Relaxed structures: I4/mcm Hf2Ge(101) on P63/mmc GaSe(0001)

3 cells of Hf2Ge(101) on 7 of GaSe(0001), with [010] along [1-100]; the film is strained by +4.1% and −1.0% in the plane and −0.4% along its normal. The learned potential PET-MAD placed the film on the substrate, for up to three pairs of terminations. DFT then relaxed up to 6 Å on each side of the interface, with the rest of the substrate held and the rest of the film rigid, and the same atoms of each slab alone.

The interface (42 Ga, 18 Ge, 36 Hf and 42 Se atoms), relaxed in r2SCAN+rVV10:
138
Lattice="0 6.5082 0 -13.1512 -3.2541 0 0 0 48" pbc="T T F"
Se -9.395 -1.081 6.988
Se -5.637 -1.081 6.988
Se -11.274 2.173 6.988
Se -7.516 2.173 6.988
Se -3.759 2.173 6.988
Se -0.001 2.173 6.988
Se -1.88 5.427 6.988
Ga -11.275 -2.167 8.151
Ga -9.396 1.087 8.151
Ga -5.638 1.087 8.151
Ga -1.881 1.087 8.151
Ga -7.517 4.341 8.151
Ga -3.76 4.341 8.151
Ga -0.002 4.341 8.151
Ga -11.271 -2.17 10.592
Ga -9.393 1.085 10.592
Ga -5.635 1.085 10.592
Ga -1.878 1.084 10.592
Ga -7.514 4.339 10.592
Ga -3.756 4.339 10.592
Ga 0.001 4.339 10.592
Se -9.394 -1.085 11.753
Se -5.636 -1.085 11.753
Se -11.273 2.169 11.753
Se -7.515 2.169 11.753
Se -3.757 2.169 11.753
Se 0 2.169 11.753
Se -1.879 5.423 11.753
Se -11.273 -2.169 15.013
Se -9.394 1.085 15.013
Se -5.636 1.085 15.013
Se -1.879 1.085 15.013
Se -7.515 4.339 15.013
Se -3.757 4.339 15.013
Se 0 4.339 15.013
Ga -9.394 -1.085 16.172
Ga -5.636 -1.085 16.172
Ga -11.273 2.169 16.172
Ga -7.515 2.169 16.172
Ga -3.757 2.169 16.172
Ga 0 2.169 16.172
Ga -1.879 5.423 16.172
Ga -9.394 -1.085 18.605
Ga -5.636 -1.085 18.605
Ga -11.273 2.169 18.605
Ga -7.515 2.169 18.605
Ga -3.757 2.169 18.605
Ga 0 2.169 18.605
Ga -1.879 5.423 18.605
Se -11.273 -2.169 19.765
Se -9.394 1.085 19.765
Se -5.636 1.085 19.765
Se -1.879 1.085 19.765
Se -7.515 4.339 19.765
Se -3.757 4.339 19.765
Se 0 4.339 19.765
Se -9.394 -1.085 23.024
Se -5.636 -1.085 23.024
Se -11.273 2.169 23.024
Se -7.515 2.169 23.024
Se -3.757 2.169 23.024
Se 0 2.169 23.024
Se -1.879 5.423 23.024
Ga -11.288 -2.182 24.174
Ga -13.137 1.088 24.212
Ga -9.394 1.084 24.174
Ga -5.643 1.07 24.161
Ga -1.857 1.088 24.161
Ga -7.515 4.349 24.192
Ga -3.775 4.344 24.177
Ga -11.334 -2.264 26.611
Ga -9.476 1.039 26.607
Ga -5.569 0.992 26.579
Ga -1.812 1.093 26.597
Ga -3.85 4.271 26.611
Ga -12.982 1.013 26.686
Ga -7.501 4.375 26.653
Se -7.479 2.137 27.691
Se -3.717 2.1 27.73
Se -1.881 5.364 27.674
Se -9.501 -1.126 27.785
Se -13.119 -1.072 27.984
Se -5.647 -1.081 27.957
Se -11.166 2.159 28.001
Hf -11.089 -1.08 30.252
Hf -6.813 2.215 30.342
Hf -2.379 5.431 30.363
Ge -8.402 -0.009 30.534
Ge -12.887 3.215 30.549
Ge -4.046 3.209 30.555
Hf -5.824 -1.067 30.956
Hf -10.267 2.19 30.953
Hf -1.454 2.211 31.049
Hf -12.86 0.958 32.234
Hf -4.091 0.951 32.229
Hf -8.479 4.21 32.189
Ge -10.126 -0.021 32.613
Ge -5.741 3.242 32.648
Ge -1.359 -0.023 32.666
Hf -11.834 -2.27 32.993
Hf -7.444 0.977 33.038
Hf -3.063 4.226 33.059
Hf -5.788 -1.042 34.312
Hf -10.173 2.213 34.292
Hf -1.391 2.209 34.311
Ge -11.866 -0.023 34.668
Ge -3.109 -0.013 34.688
Ge -7.498 3.243 34.667
Hf -9.213 -1.043 35.076
Hf -4.837 2.213 35.093
Hf -0.442 5.462 35.099
Hf -11.877 -2.291 36.342
Hf -7.493 0.963 36.342
Hf -3.11 4.217 36.342
Ge -4.818 -0.054 36.745
Ge -9.201 3.2 36.745
Ge -0.434 3.2 36.745
Hf -10.919 0.965 37.128
Hf -2.151 0.965 37.128
Hf -6.535 4.219 37.128
Hf -9.224 -1.044 38.408
Hf -4.84 2.21 38.408
Hf -0.456 5.464 38.408
Ge -6.554 -0.038 38.758
Ge -10.938 3.216 38.758
Ge -2.17 3.216 38.758
Hf -12.611 -1.039 39.225
Hf -8.228 2.215 39.225
Hf -3.844 5.469 39.225
Hf -10.776 0.945 40.342
Hf -2.008 0.944 40.342
Hf -6.392 4.199 40.342
Ge -8.214 -0.13 40.995
Ge -12.598 3.124 40.995
Ge -3.831 3.124 40.995
Hf -10.042 -2.172 41.062
Hf -5.658 1.082 41.062
Hf -1.274 4.336 41.062

The strained slab of I4/mcm Hf2Ge(101) alone (18 Ge and 36 Hf atoms), relaxed in r2SCAN+rVV10:
54
Lattice="0 6.5082 0 -13.1512 -3.2541 0 0 0 24" pbc="T T F"
Hf -11.086 -1.084 6.657
Ge -8.407 -0.026 6.663
Hf -6.702 2.17 6.657
Ge -12.79 3.228 6.663
Ge -4.023 3.228 6.663
Hf -2.318 5.424 6.657
Hf -5.848 -1.052 7.35
Hf -10.232 2.202 7.35
Hf -1.465 2.202 7.35
Hf -12.836 0.951 8.471
Hf -4.068 0.951 8.471
Hf -8.452 4.205 8.471
Ge -10.114 -0.04 8.941
Ge -1.346 -0.04 8.941
Ge -5.73 3.214 8.941
Hf -11.831 -2.294 9.289
Hf -7.447 0.96 9.289
Hf -3.063 4.214 9.289
Hf -5.768 -1.054 10.582
Hf -10.151 2.2 10.582
Hf -1.384 2.2 10.582
Ge -11.857 -0.03 10.944
Ge -3.089 -0.03 10.944
Ge -7.473 3.224 10.944
Hf -9.203 -1.057 11.377
Hf -4.819 2.197 11.377
Hf -0.435 5.451 11.377
Hf -11.864 -2.305 12.619
Hf -7.48 0.949 12.619
Hf -3.097 4.204 12.619
Ge -4.805 -0.067 13.022
Ge -9.189 3.187 13.022
Ge -0.421 3.187 13.022
Hf -10.906 0.952 13.405
Hf -2.139 0.952 13.405
Hf -6.522 4.206 13.405
Hf -9.211 -1.058 14.685
Hf -4.827 2.196 14.685
Hf -0.443 5.45 14.685
Ge -6.541 -0.051 15.036
Ge -10.925 3.203 15.036
Ge -2.157 3.203 15.036
Hf -12.598 -1.053 15.502
Hf -8.215 2.202 15.502
Hf -3.831 5.456 15.502
Hf -10.763 0.931 16.619
Hf -1.995 0.931 16.619
Hf -6.379 4.185 16.619
Hf -10.029 -2.185 17.34
Ge -8.202 -0.144 17.272
Hf -5.645 1.069 17.34
Ge -12.585 3.111 17.272
Ge -3.818 3.111 17.272
Hf -1.262 4.323 17.34
